Relaxed structures from a DFT study of these cases:
- Cl on Si's site in MoSi2 (I4/mmm)
- interstitial Cl in MoSi2 (I4/mmm)
- off-center Cl on Mo's site in MoSi2 (I4/mmm)

They can include metastable forms and reference structures, such as a clean host or a free molecule. Learned potentials proposed many of the starting structures, and made any amorphous part.

A periodic cell (ClMo75Si150), relaxed in r2SCAN:
226
Lattice="-16.0086 0 0 0 16.0086 0 -8.0043 8.0043 -11.7282" pbc="T T T"
Mo -20.797 11.22 -11.725
Mo -17.606 11.209 -11.727
Mo -14.411 11.209 -11.727
Mo -11.22 11.22 -11.725
Mo -20.804 14.408 -11.726
Mo -17.606 14.408 -11.726
Mo -14.411 14.408 -11.726
Mo -11.213 14.408 -11.726
Mo -8.004 14.408 -11.723
Mo -20.797 17.595 -11.725
Mo -17.606 17.607 -11.727
Mo -14.411 17.607 -11.727
Mo -11.22 17.595 -11.725
Mo -8.004 8.319 -11.569
Mo -8.004 20.496 -11.569
Si -19.2 9.622 -10.434
Si -16.009 9.607 -10.441
Si -12.817 9.622 -10.434
Si -22.374 9.678 -10.383
Si -9.644 9.678 -10.383
Si -22.407 12.817 -10.435
Si -19.204 12.813 -10.438
Si -16.009 12.807 -10.439
Si -12.813 12.813 -10.438
Si -9.61 12.817 -10.435
Si -22.407 15.999 -10.435
Si -19.204 16.002 -10.438
Si -16.009 16.008 -10.439
Si -12.813 16.002 -10.438
Si -9.61 15.999 -10.435
Si -22.374 19.138 -10.383
Si -9.644 19.138 -10.383
Si -19.2 19.193 -10.434
Si -16.009 19.208 -10.441
Si -12.817 19.193 -10.434
Si -22.438 22.412 -10.391
Si -19.22 22.412 -10.437
Si -16.009 22.412 -10.445
Si -12.797 22.412 -10.437
Si -9.579 22.412 -10.391
Si -20.819 8.012 -9.095
Si -17.613 8.001 -9.111
Si -14.404 8.001 -9.111
Si -11.198 8.012 -9.095
Si -8.004 8.036 -9.076
Si -20.8 11.226 -9.095
Si -17.607 11.207 -9.107
Si -14.41 11.207 -9.107
Si -11.217 11.226 -9.095
Si -8.004 11.23 -9.085
Si -20.808 14.408 -9.103
Si -17.607 14.408 -9.107
Si -14.41 14.408 -9.107
Si -11.209 14.408 -9.103
Si -8.004 14.408 -9.1
Si -20.8 17.59 -9.095
Si -17.607 17.608 -9.107
Si -14.41 17.608 -9.107
Si -11.217 17.59 -9.095
Si -8.004 17.585 -9.085
Si -20.819 20.804 -9.095
Si -17.613 20.814 -9.111
Si -14.404 20.814 -9.111
Si -11.198 20.804 -9.095
Si -8.004 20.78 -9.076
Mo -19.215 6.403 -7.825
Mo -16.009 6.403 -7.829
Mo -12.802 6.403 -7.825
Mo -9.607 6.403 -7.803
Mo -6.402 6.403 -7.803
Mo -19.211 9.603 -7.823
Mo -16.009 9.598 -7.828
Mo -12.806 9.603 -7.823
Mo -9.617 9.627 -7.796
Mo -6.392 9.627 -7.796
Mo -19.206 12.809 -7.816
Mo -16.009 12.802 -7.821
Mo -12.811 12.809 -7.816
Mo -9.611 12.815 -7.809
Mo -6.398 12.815 -7.809
Mo -19.206 16.006 -7.816
Mo -16.009 16.014 -7.821
Mo -12.811 16.006 -7.816
Mo -9.611 16 -7.809
Mo -6.398 16 -7.809
Mo -19.211 19.213 -7.823
Mo -16.009 19.218 -7.828
Mo -12.806 19.213 -7.823
Mo -9.617 19.189 -7.796
Mo -6.392 19.189 -7.796
Si -17.613 4.81 -6.54
Si -14.404 4.81 -6.54
Si -11.198 4.805 -6.529
Si -8.004 4.797 -6.524
Si -4.811 4.805 -6.529
Si -17.613 7.997 -6.54
Si -14.404 7.997 -6.54
Si -11.198 8.001 -6.529
Si -8.004 8.01 -6.524
Si -4.811 8.001 -6.529
Si -17.611 11.193 -6.543
Si -14.406 11.193 -6.543
Si -11.207 11.207 -6.527
Si -8.004 11.215 -6.521
Si -4.802 11.207 -6.527
Si -17.611 14.408 -6.539
Si -14.406 14.408 -6.539
Si -11.206 14.408 -6.527
Si -8.004 14.408 -6.523
Si -4.802 14.408 -6.527
Si -17.611 17.623 -6.543
Si -14.406 17.623 -6.543
Si -11.207 17.609 -6.527
Si -8.004 17.6 -6.521
Si -4.802 17.609 -6.527
Si -19.217 6.403 -5.202
Si -16.009 6.403 -5.205
Si -12.801 6.403 -5.202
Si -9.601 6.403 -5.195
Si -6.407 6.403 -5.195
Si -19.223 9.581 -5.213
Si -16.009 9.57 -5.219
Si -12.794 9.581 -5.213
Si -9.597 9.599 -5.196
Si -6.412 9.599 -5.196
Si -19.213 12.804 -5.216
Si -16.009 12.807 -5.229
Si -12.804 12.804 -5.216
Si -9.605 12.81 -5.194
Si -6.404 12.81 -5.194
Si -19.213 16.011 -5.216
Si -16.009 16.009 -5.229
Si -12.804 16.011 -5.216
Si -9.605 16.006 -5.194
Si -6.404 16.006 -5.194
Si -19.223 19.234 -5.213
Si -16.009 19.245 -5.219
Si -12.794 19.234 -5.213
Si -9.597 19.217 -5.196
Si -6.412 19.217 -5.196
Mo -17.614 4.813 -3.918
Mo -14.403 4.813 -3.918
Mo -11.201 4.807 -3.909
Mo -8.004 4.804 -3.904
Mo -4.807 4.807 -3.909
Mo -17.614 7.994 -3.918
Mo -14.403 7.994 -3.918
Mo -11.201 8 -3.909
Mo -8.004 8.003 -3.904
Mo -4.807 8 -3.909
Mo -17.627 11.163 -3.943
Mo -14.39 11.163 -3.943
Mo -11.195 11.19 -3.918
Mo -8.004 11.206 -3.904
Mo -4.813 11.19 -3.918
Mo -17.623 14.408 -3.918
Mo -14.394 14.408 -3.918
Mo -11.211 14.408 -3.905
Mo -8.004 14.408 -3.901
Mo -4.798 14.408 -3.905
Mo -11.195 17.625 -3.918
Mo -8.004 17.609 -3.904
Mo -4.813 17.625 -3.918
Mo -17.627 17.652 -3.943
Mo -14.39 17.652 -3.943
Si -16.009 12.626 -2.748
Si -12.767 12.678 -2.679
Si -3.242 12.678 -2.679
Si -12.767 16.137 -2.679
Si -3.242 16.137 -2.679
Si -16.009 16.189 -2.748
Si -16.009 3.237 -2.629
Si -12.799 3.232 -2.626
Si -9.6 3.209 -2.621
Si -6.408 3.209 -2.621
Si -3.209 3.232 -2.626
Si -16.009 6.403 -2.624
Si -12.801 6.403 -2.622
Si -9.602 6.403 -2.62
Si -6.407 6.403 -2.62
Si -3.208 6.403 -2.622
Si -16.009 9.57 -2.629
Si -12.799 9.575 -2.626
Si -9.6 9.598 -2.621
Si -6.408 9.598 -2.621
Si -3.209 9.575 -2.626
Si -9.601 12.801 -2.624
Si -6.408 12.801 -2.624
Si -9.601 16.015 -2.624
Si -6.408 16.015 -2.624
Si -13.89 14.408 -1.506
Si -2.118 14.408 -1.506
Si -14.397 1.65 -1.294
Si -11.195 1.622 -1.28
Si -8.004 1.605 -1.286
Si -4.814 1.622 -1.28
Si -1.612 1.65 -1.294
Si -14.407 4.817 -1.288
Si -11.197 4.811 -1.287
Si -8.004 4.806 -1.286
Si -4.811 4.811 -1.287
Si -1.602 4.817 -1.288
Si -14.407 7.99 -1.288
Si -11.197 7.996 -1.287
Si -8.004 8.001 -1.286
Si -4.811 7.996 -1.287
Si -1.602 7.99 -1.288
Si -14.397 11.157 -1.294
Si -11.195 11.185 -1.28
Si -8.004 11.202 -1.286
Si -4.814 11.185 -1.28
Si -1.612 11.157 -1.294
Si -11.172 14.408 -1.286
Si -8.004 14.408 -1.287
Si -4.836 14.408 -1.286
Cl -16.009 14.408 -0.886
Mo -12.817 0.019 -0.002
Mo -9.612 0.003 -0.002
Mo -6.396 0.003 -0.002
Mo -3.192 0.019 -0.002
Mo -16.009 3.256 -0.009
Mo -16.009 9.551 -0.009
Mo -12.817 12.788 -0.002
Mo -9.612 12.804 -0.002
Mo -6.396 12.804 -0.002
Mo -3.192 12.788 -0.002

A periodic cell (ClMo74Si150), relaxed in r2SCAN:
225
Lattice="-16.0086 0 0 0 16.0086 0 -8.0043 8.0043 -11.7282" pbc="T T T"
Mo -17.606 14.411 -11.727
Mo -14.411 14.411 -11.727
Mo -17.606 17.606 -11.727
Mo -14.411 17.606 -11.727
Cl -8.004 8.004 -10.826
Si -22.287 9.73 -10.458
Si -9.73 9.73 -10.458
Si -22.287 22.287 -10.458
Si -9.73 22.287 -10.458
Si -19.196 9.613 -10.441
Si -16.009 9.605 -10.443
Si -12.821 9.613 -10.441
Si -22.404 12.821 -10.441
Si -19.2 12.818 -10.445
Si -16.009 12.811 -10.44
Si -12.818 12.818 -10.445
Si -9.613 12.821 -10.441
Si -22.412 16.009 -10.443
Si -19.206 16.009 -10.44
Si -16.009 16.009 -10.435
Si -12.811 16.009 -10.44
Si -9.605 16.009 -10.443
Si -22.404 19.196 -10.441
Si -19.2 19.2 -10.445
Si -16.009 19.206 -10.44
Si -12.818 19.2 -10.445
Si -9.613 19.196 -10.441
Si -19.196 22.404 -10.441
Si -16.009 22.412 -10.443
Si -12.821 22.404 -10.441
Si -20.827 8.004 -9.134
Si -17.609 8.004 -9.107
Si -14.408 8.004 -9.107
Si -11.19 8.004 -9.134
Si -20.78 11.237 -9.098
Si -17.603 11.21 -9.107
Si -14.414 11.21 -9.107
Si -11.237 11.237 -9.098
Si -8.004 11.19 -9.134
Si -20.807 14.414 -9.107
Si -17.607 14.411 -9.102
Si -14.411 14.411 -9.102
Si -11.21 14.414 -9.107
Si -8.004 14.408 -9.107
Si -20.807 17.603 -9.107
Si -17.607 17.607 -9.102
Si -14.411 17.607 -9.102
Si -11.21 17.603 -9.107
Si -8.004 17.609 -9.107
Si -20.78 20.78 -9.098
Si -17.603 20.807 -9.107
Si -14.414 20.807 -9.107
Si -11.237 20.78 -9.098
Si -8.004 20.827 -9.134
Si -8.004 8.004 -8.748
Mo -19.211 6.401 -7.821
Mo -16.009 6.403 -7.821
Mo -12.806 6.401 -7.821
Mo -9.615 6.394 -7.81
Mo -6.394 6.394 -7.81
Mo -19.211 9.607 -7.821
Mo -16.009 9.605 -7.821
Mo -12.806 9.607 -7.821
Mo -9.615 9.615 -7.81
Mo -6.394 9.615 -7.81
Mo -19.205 12.812 -7.818
Mo -16.009 12.809 -7.815
Mo -12.812 12.812 -7.818
Mo -9.607 12.806 -7.821
Mo -6.401 12.806 -7.821
Mo -19.208 16.009 -7.815
Mo -16.009 16.009 -7.809
Mo -12.809 16.009 -7.815
Mo -9.605 16.009 -7.821
Mo -6.403 16.009 -7.821
Mo -19.205 19.205 -7.818
Mo -16.009 19.208 -7.815
Mo -12.812 19.205 -7.818
Mo -9.607 19.211 -7.821
Mo -6.401 19.211 -7.821
Si -17.61 4.802 -6.532
Si -14.408 4.802 -6.532
Si -11.216 4.792 -6.525
Si -8.004 4.79 -6.53
Si -4.792 4.792 -6.525
Si -17.609 8.004 -6.534
Si -14.409 8.004 -6.534
Si -11.218 8.004 -6.53
Si -4.79 8.004 -6.53
Si -17.61 11.206 -6.532
Si -14.408 11.206 -6.532
Si -11.216 11.216 -6.525
Si -8.004 11.218 -6.53
Si -4.792 11.216 -6.525
Si -17.606 14.411 -6.523
Si -14.411 14.411 -6.523
Si -11.206 14.408 -6.532
Si -8.004 14.409 -6.534
Si -4.802 14.408 -6.532
Si -17.606 17.606 -6.523
Si -14.411 17.606 -6.523
Si -11.206 17.61 -6.532
Si -8.004 17.609 -6.534
Si -4.802 17.61 -6.532
Si -8.004 8.004 -6.401
Si -19.207 6.402 -5.198
Si -16.009 6.404 -5.2
Si -12.81 6.402 -5.198
Si -9.619 6.39 -5.187
Si -6.39 6.39 -5.187
Si -19.207 9.606 -5.198
Si -16.009 9.605 -5.2
Si -12.81 9.606 -5.198
Si -9.619 9.619 -5.187
Si -6.39 9.619 -5.187
Si -19.205 12.812 -5.193
Si -16.009 12.804 -5.194
Si -12.812 12.812 -5.193
Si -9.606 12.81 -5.198
Si -6.402 12.81 -5.198
Si -19.213 16.009 -5.194
Si -16.009 16.009 -5.177
Si -12.804 16.009 -5.194
Si -9.605 16.009 -5.2
Si -6.404 16.009 -5.2
Si -19.205 19.205 -5.193
Si -16.009 19.213 -5.194
Si -12.812 19.205 -5.193
Si -9.606 19.207 -5.198
Si -6.402 19.207 -5.198
Mo -17.612 4.806 -3.915
Mo -14.405 4.806 -3.915
Mo -11.206 4.803 -3.91
Mo -8.004 4.804 -3.91
Mo -4.803 4.803 -3.91
Mo -17.61 8.004 -3.912
Mo -14.407 8.004 -3.912
Mo -11.204 8.004 -3.91
Mo -8.004 8.004 -3.898
Mo -4.804 8.004 -3.91
Mo -17.612 11.203 -3.915
Mo -14.405 11.203 -3.915
Mo -11.206 11.206 -3.91
Mo -8.004 11.204 -3.91
Mo -4.803 11.206 -3.91
Mo -17.608 14.409 -3.899
Mo -14.409 14.409 -3.899
Mo -11.203 14.405 -3.915
Mo -8.004 14.407 -3.912
Mo -4.806 14.405 -3.915
Mo -17.608 17.608 -3.899
Mo -14.409 17.608 -3.899
Mo -11.203 17.612 -3.915
Mo -8.004 17.61 -3.912
Mo -4.806 17.612 -3.915
Si -16.009 3.21 -2.616
Si -12.818 3.191 -2.617
Si -9.604 3.203 -2.624
Si -6.405 3.203 -2.624
Si -3.191 3.191 -2.617
Si -16.009 6.403 -2.625
Si -12.806 6.405 -2.624
Si -9.604 6.404 -2.618
Si -6.404 6.404 -2.618
Si -3.203 6.405 -2.624
Si -16.009 9.606 -2.625
Si -12.806 9.604 -2.624
Si -9.604 9.604 -2.618
Si -6.404 9.604 -2.618
Si -3.203 9.604 -2.624
Si -16.009 12.798 -2.616
Si -12.818 12.818 -2.617
Si -9.604 12.806 -2.624
Si -6.405 12.806 -2.624
Si -3.191 12.818 -2.617
Si -16.009 16.009 -2.591
Si -12.798 16.009 -2.616
Si -9.606 16.009 -2.625
Si -6.403 16.009 -2.625
Si -3.21 16.009 -2.616
Si -14.438 1.57 -1.256
Si -11.195 1.613 -1.299
Si -8.004 1.603 -1.29
Si -4.813 1.613 -1.299
Si -1.57 1.57 -1.256
Si -14.396 4.813 -1.299
Si -11.193 4.816 -1.293
Si -8.004 4.804 -1.287
Si -4.816 4.816 -1.293
Si -1.613 4.813 -1.299
Si -14.406 8.004 -1.29
Si -11.205 8.004 -1.287
Si -8.004 8.004 -1.28
Si -4.804 8.004 -1.287
Si -1.603 8.004 -1.29
Si -14.396 11.195 -1.299
Si -11.193 11.193 -1.293
Si -8.004 11.205 -1.287
Si -4.816 11.193 -1.293
Si -1.613 11.195 -1.299
Si -14.438 14.438 -1.256
Si -11.195 14.396 -1.299
Si -8.004 14.406 -1.29
Si -4.813 14.396 -1.299
Si -1.57 14.438 -1.256
Mo -16.009 3.244 -0.011
Mo -12.777 3.232 -0.011
Mo -9.599 3.205 -0.002
Mo -6.409 3.205 -0.002
Mo -3.232 3.232 -0.011
Mo -16.009 6.399 -0.003
Mo -12.803 6.409 -0.002
Mo -3.205 6.409 -0.002
Mo -16.009 9.61 -0.003
Mo -12.803 9.599 -0.002
Mo -3.205 9.599 -0.002
Mo -16.009 12.765 -0.011
Mo -12.777 12.777 -0.011
Mo -9.599 12.803 -0.002
Mo -6.409 12.803 -0.002
Mo -3.232 12.777 -0.011
Mo -12.765 16.009 -0.011
Mo -9.61 16.009 -0.003
Mo -6.399 16.009 -0.003
Mo -3.244 16.009 -0.011

A periodic cell (ClMo75Si149), relaxed in r2SCAN:
225
Lattice="-16.0086 0 0 0 16.0086 0 -8.0043 8.0043 -11.7282" pbc="T T T"
Mo -23.987 8.03 -11.714
Mo -11.232 8.03 -11.714
Mo -20.81 11.208 -11.727
Mo -14.409 11.208 -11.727
Mo -17.609 14.408 -11.726
Mo -20.81 17.608 -11.727
Mo -14.409 17.608 -11.727
Mo -23.987 20.786 -11.714
Mo -11.232 20.786 -11.714
Si -22.419 9.599 -10.437
Si -19.21 9.606 -10.439
Si -16.009 9.606 -10.439
Si -12.8 9.599 -10.437
Si -9.605 9.608 -10.431
Si -22.411 12.808 -10.439
Si -19.21 12.808 -10.438
Si -16.009 12.808 -10.438
Si -12.808 12.808 -10.439
Si -9.605 12.808 -10.439
Si -22.411 16.008 -10.439
Si -19.21 16.008 -10.438
Si -16.009 16.008 -10.438
Si -12.808 16.008 -10.439
Si -9.605 16.008 -10.439
Si -22.419 19.217 -10.437
Si -19.21 19.209 -10.439
Si -16.009 19.209 -10.439
Si -12.8 19.217 -10.437
Si -9.605 19.207 -10.431
Si -22.409 22.412 -10.431
Si -19.21 22.412 -10.439
Si -16.009 22.412 -10.439
Si -12.81 22.412 -10.431
Si -9.605 22.412 -10.383
Si -20.81 8.005 -9.106
Si -17.609 8.004 -9.107
Si -14.409 8.005 -9.106
Si -11.211 8.009 -9.108
Si -8 8.009 -9.108
Si -20.81 11.207 -9.107
Si -17.609 11.208 -9.107
Si -14.409 11.207 -9.107
Si -11.207 11.207 -9.106
Si -8.004 11.207 -9.106
Si -20.809 14.408 -9.107
Si -17.609 14.408 -9.106
Si -14.41 14.408 -9.107
Si -11.206 14.408 -9.107
Si -8.005 14.408 -9.107
Si -20.81 17.608 -9.107
Si -17.609 17.608 -9.107
Si -14.409 17.608 -9.107
Si -11.207 17.608 -9.106
Si -8.004 17.608 -9.106
Si -20.81 20.81 -9.106
Si -17.609 20.811 -9.107
Si -14.409 20.81 -9.106
Si -11.211 20.806 -9.108
Si -8 20.806 -9.108
Mo -19.21 6.403 -7.819
Mo -16.009 6.403 -7.819
Mo -12.81 6.403 -7.814
Mo -9.605 6.403 -7.818
Mo -6.401 6.403 -7.814
Mo -19.209 9.605 -7.818
Mo -16.01 9.605 -7.818
Mo -12.81 9.608 -7.818
Mo -9.605 9.608 -7.814
Mo -6.4 9.608 -7.818
Mo -19.211 12.806 -7.817
Mo -16.008 12.806 -7.817
Mo -12.807 12.808 -7.818
Mo -9.605 12.807 -7.819
Mo -6.403 12.808 -7.818
Mo -19.211 16.009 -7.817
Mo -16.008 16.009 -7.817
Mo -12.807 16.007 -7.818
Mo -9.605 16.008 -7.819
Mo -6.403 16.007 -7.818
Mo -19.209 19.21 -7.818
Mo -16.01 19.21 -7.818
Mo -12.81 19.207 -7.818
Mo -9.605 19.207 -7.814
Mo -6.4 19.207 -7.818
Si -17.609 4.804 -6.532
Si -14.407 4.803 -6.531
Si -11.206 4.803 -6.532
Si -8.005 4.803 -6.532
Si -4.804 4.803 -6.531
Si -17.609 8.003 -6.532
Si -14.407 8.004 -6.531
Si -11.206 8.004 -6.532
Si -8.005 8.004 -6.532
Si -4.804 8.004 -6.531
Si -17.609 11.202 -6.531
Si -14.407 11.205 -6.533
Si -11.205 11.205 -6.531
Si -8.005 11.205 -6.531
Si -4.803 11.205 -6.533
Si -17.609 14.408 -6.526
Si -14.404 14.408 -6.531
Si -11.205 14.408 -6.532
Si -8.006 14.408 -6.532
Si -4.806 14.408 -6.531
Si -17.609 17.613 -6.531
Si -14.407 17.61 -6.533
Si -11.205 17.61 -6.531
Si -8.005 17.61 -6.531
Si -4.803 17.61 -6.533
Si -19.211 6.403 -5.197
Si -16.007 6.403 -5.197
Si -12.807 6.403 -5.199
Si -9.605 6.403 -5.196
Si -6.404 6.403 -5.199
Si -19.214 9.598 -5.2
Si -16.005 9.598 -5.2
Si -12.799 9.597 -5.202
Si -9.605 9.605 -5.199
Si -6.412 9.597 -5.202
Si -19.203 12.814 -5.201
Si -16.016 12.814 -5.201
Si -12.8 12.804 -5.2
Si -9.605 12.806 -5.197
Si -6.41 12.804 -5.2
Si -19.203 16.001 -5.201
Si -16.016 16.001 -5.201
Si -12.8 16.012 -5.2
Si -9.605 16.01 -5.197
Si -6.41 16.012 -5.2
Si -19.214 19.217 -5.2
Si -16.005 19.217 -5.2
Si -12.799 19.218 -5.202
Si -9.605 19.21 -5.199
Si -6.412 19.218 -5.202
Mo -17.609 4.8 -3.908
Mo -14.406 4.804 -3.91
Mo -11.205 4.804 -3.908
Mo -8.005 4.804 -3.908
Mo -4.804 4.804 -3.91
Mo -17.609 8.006 -3.908
Mo -14.406 8.003 -3.91
Mo -11.205 8.003 -3.908
Mo -8.005 8.003 -3.908
Mo -4.804 8.003 -3.91
Mo -17.609 11.204 -3.909
Mo -14.396 11.194 -3.919
Mo -11.205 11.205 -3.91
Mo -8.006 11.205 -3.91
Mo -4.814 11.194 -3.919
Mo -17.609 14.408 -3.898
Mo -14.406 14.408 -3.909
Mo -11.208 14.408 -3.908
Mo -8.002 14.408 -3.908
Mo -4.804 14.408 -3.909
Mo -17.609 17.611 -3.909
Mo -14.396 17.621 -3.919
Mo -11.205 17.611 -3.91
Mo -8.006 17.611 -3.91
Mo -4.814 17.621 -3.919
Si -15.928 12.726 -2.65
Si -3.283 12.726 -2.65
Si -15.928 16.09 -2.65
Si -3.283 16.09 -2.65
Si -16.009 3.207 -2.62
Si -12.801 3.207 -2.623
Si -9.605 3.203 -2.621
Si -6.409 3.207 -2.623
Si -3.202 3.207 -2.62
Si -16.007 6.403 -2.622
Si -12.806 6.403 -2.621
Si -9.605 6.403 -2.62
Si -6.405 6.403 -2.621
Si -3.203 6.403 -2.622
Si -16.009 9.6 -2.62
Si -12.801 9.6 -2.623
Si -9.605 9.604 -2.621
Si -6.409 9.6 -2.623
Si -3.202 9.6 -2.62
Si -12.801 12.807 -2.62
Si -9.605 12.805 -2.622
Si -6.409 12.807 -2.62
Si -12.801 16.008 -2.62
Si -9.605 16.01 -2.622
Si -6.409 16.008 -2.62
Cl -1.601 14.408 -1.441
Si -14.392 1.617 -1.281
Si -11.205 1.602 -1.289
Si -8.006 1.602 -1.289
Si -4.818 1.617 -1.281
Si -1.601 1.603 -1.283
Si -14.407 4.804 -1.289
Si -11.204 4.804 -1.287
Si -8.006 4.804 -1.287
Si -4.804 4.804 -1.289
Si -1.601 4.804 -1.286
Si -14.407 8.003 -1.289
Si -11.204 8.003 -1.287
Si -8.006 8.003 -1.287
Si -4.804 8.003 -1.289
Si -1.601 8.003 -1.286
Si -14.392 11.19 -1.281
Si -11.205 11.205 -1.289
Si -8.006 11.205 -1.289
Si -4.818 11.19 -1.281
Si -1.601 11.204 -1.283
Si -14.406 14.408 -1.283
Si -11.205 14.408 -1.286
Si -8.006 14.408 -1.286
Si -4.804 14.408 -1.283
Mo -12.802 0.001 0.001
Mo -9.605 0 0
Mo -6.408 0.001 0.001
Mo -9.605 3.203 0.001
Mo -3.202 3.207 0.001
Mo 0.001 3.207 0.001
Mo -12.806 6.403 0.001
Mo -6.404 6.403 0.001
Mo -3.202 6.403 0
Mo 0 6.403 0
Mo -9.605 9.604 0.001
Mo -3.202 9.6 0.001
Mo 0.001 9.6 0.001
Mo -12.802 12.806 0.001
Mo -9.605 12.806 0
Mo -6.408 12.806 0.001
